Relaxed structures: FrICl2

Films of FrICl2 were cut with (10-10) or (11-20) faces. Each has the bulk's composition, and bare surfaces. Indices refer to the conventional cell of the ordered crystal (R-3m). The in-plane lattice was held at the bulk's, and all atoms relaxed.

FrICl2 (R-3m), relaxed in SG4 (VASP):
{"group": "R-3m", "cell": {"a": 6.38, "c": 12.438}, "sites": [["Cl", "6c", 0, 0, 0.2961], ["Fr", "3a", 0, 0, 0], ["I", "3b", 0, 0, 0.5]]}

The (10-10) surface of FrICl2 (R-3m), 10.9 Å film, relaxed in HSE06 (our DFT code):
24
Lattice="6.5784 0 0 0 12.5827 0 0 0 22.1027" pbc="T T F"
Cl 3.289 0.316 6.343
Cl 3.289 7.79 6.283
I 3.289 10.399 6.266
Fr 3.289 4.103 6.549
Cl 0 4.713 7.695
I 0 2.11 8.017
Fr 0 8.463 8.072
Cl 0 12.232 8.335
Cl 3.289 3.699 10.111
I 3.289 6.266 10.137
Cl 3.289 8.785 10.149
Fr 3.289 12.557 10.076
Cl 0 0.495 11.991
Fr 0 4.22 12.027
Cl 0 7.992 11.954
I 0 10.511 11.966
Cl 3.289 4.545 13.768
Fr 3.289 8.314 14.03
I 3.289 2.084 14.085
Cl 3.289 12.064 14.408
Fr 0 0.091 15.554
Cl 0 3.878 15.76
I 0 6.378 15.837
Cl 0 8.987 15.82

The (10-10) surface of FrICl2 (R-3m), 10.9 Å film, relaxed in PBEsol (our DFT code):
24
Lattice="6.3071 0 0 0 12.3493 0 0 0 22.1027" pbc="T T F"
Cl 3.154 7.619 6.52
I 3.154 10.22 6.5
Cl 3.154 0.383 6.561
Fr 3.154 4.011 6.759
Cl 0 4.676 8.078
I 0 2.066 8.224
Fr 0 8.318 8.272
Cl 0 11.933 8.386
Fr 3.154 12.316 10.135
Cl 3.154 3.59 10.2
I 3.154 6.15 10.195
Cl 3.154 8.678 10.189
Cl 0 0.527 11.903
Cl 0 7.788 11.914
I 0 10.316 11.907
Fr 0 4.15 11.967
Cl 3.154 4.533 13.717
Fr 3.154 8.147 13.831
I 3.154 2.051 13.879
Cl 3.154 11.789 14.025
Fr 0 0.105 15.344
Cl 0 3.733 15.542
I 0 6.246 15.603
Cl 0 8.847 15.583

The (10-10) surface of FrICl2 (R-3m), 10.9 Å film, relaxed in r2SCAN (our DFT code):
24
Lattice="6.4509 0 0 0 12.5157 0 0 0 22.1027" pbc="T T F"
Cl 3.225 0.378 6.44
Cl 3.225 7.74 6.413
I 3.225 10.367 6.381
Fr 3.225 4.075 6.647
Cl 0 4.729 8.011
I 0 2.092 8.161
Fr 0 8.426 8.21
Cl 0 12.114 8.324
Fr 3.225 12.484 10.12
Cl 3.225 3.658 10.172
I 3.225 6.239 10.171
Cl 3.225 8.781 10.166
Cl 0 0.514 11.93
Cl 0 7.907 11.937
I 0 10.449 11.932
Fr 0 4.204 11.983
Cl 3.225 4.574 13.779
I 3.225 2.08 13.942
Fr 3.225 8.261 13.893
Cl 3.225 11.959 14.092
Fr 0 0.097 15.456
Cl 0 3.794 15.663
I 0 6.321 15.722
Cl 0 8.948 15.689

The (10-10) surface of FrICl2 (R-3m), 10.9 Å film, relaxed in SG4 (VASP):
24
Lattice="6.3766 0 0 0 12.4525 0 0 0 22.1027" pbc="T T F"
Cl 3.188 7.698 6.433
I 3.188 10.288 6.414
Cl 3.188 0.344 6.471
Fr 3.188 4.023 6.696
Cl 0 4.683 7.96
I 0 2.09 8.169
Fr 0 8.395 8.222
Cl 0 12.068 8.384
Fr 3.188 12.415 10.1
Cl 3.188 3.643 10.169
I 3.188 6.196 10.174
Cl 3.188 8.715 10.175
Cl 0 0.508 11.934
Cl 0 7.888 11.928
I 0 10.408 11.929
Fr 0 4.188 12.003
Cl 3.188 4.535 13.719
I 3.188 2.061 13.933
Fr 3.188 8.208 13.881
Cl 3.188 11.921 14.142
Fr 0 0.127 15.406
Cl 0 3.807 15.632
I 0 6.315 15.688
Cl 0 8.905 15.67

The (11-20) surface of FrICl2 (R-3m), 9.5 Å film, relaxed in HSE06 (our DFT code):
12
Lattice="5.658 -0.0668 0 -1.89 8.4688 0 0 0 19.3066" pbc="T T F"
I 2.829 -0.033 6.242
Cl 4.596 1.807 6.272
Cl -0.828 6.596 6.272
Fr 1.884 4.201 6.525
Fr 0 0 9.653
Cl 2.817 2.476 9.653
I -0.945 4.234 9.653
Cl 0.951 5.926 9.653
Fr 1.884 4.201 12.781
Cl 4.596 1.807 13.034
Cl -0.828 6.596 13.034
I 2.829 -0.033 13.065

The (11-20) surface of FrICl2 (R-3m), 9.5 Å film, relaxed in PBEsol (our DFT code):
12
Lattice="5.4959 -0.0009 0 -1.7407 8.1825 0 0 0 19.3066" pbc="T T F"
I 2.748 0 6.425
Cl 4.576 1.782 6.458
Cl -0.821 6.4 6.458
Fr 1.878 4.091 6.644
Fr 0 0 9.653
Cl 2.725 2.401 9.653
I -0.87 4.091 9.653
Cl 1.03 5.78 9.653
Fr 1.878 4.091 12.663
Cl 4.576 1.782 12.849
Cl -0.821 6.4 12.849
I 2.748 0 12.881

The (11-20) surface of FrICl2 (R-3m), 9.5 Å film, relaxed in r2SCAN (our DFT code):
12
Lattice="5.5924 -0.0264 0 -1.8091 8.3437 0 0 0 19.3066" pbc="T T F"
I 2.796 -0.013 6.347
Cl 4.636 1.784 6.381
Cl -0.852 6.534 6.381
Fr 1.892 4.159 6.568
Fr 0 0 9.653
Cl 2.774 2.443 9.653
I -0.905 4.172 9.653
Cl 1.009 5.874 9.653
Fr 1.892 4.159 12.739
Cl 4.636 1.784 12.925
Cl -0.852 6.534 12.925
I 2.796 -0.013 12.96

The (11-20) surface of FrICl2 (R-3m), 9.5 Å film, relaxed in SG4 (VASP):
12
Lattice="5.5483 -0.0082 0 -1.7681 8.2655 0 0 0 19.3066" pbc="T T F"
I 2.774 -0.004 6.362
Cl 4.571 1.798 6.388
Cl -0.791 6.459 6.388
Fr 1.89 4.129 6.616
Fr 0 0 9.653
Cl 2.771 2.438 9.653
I -0.884 4.133 9.653
Cl 1.009 5.819 9.653
Fr 1.89 4.129 12.691
I 2.774 -0.004 12.944
Cl 4.571 1.798 12.918
Cl -0.791 6.459 12.918
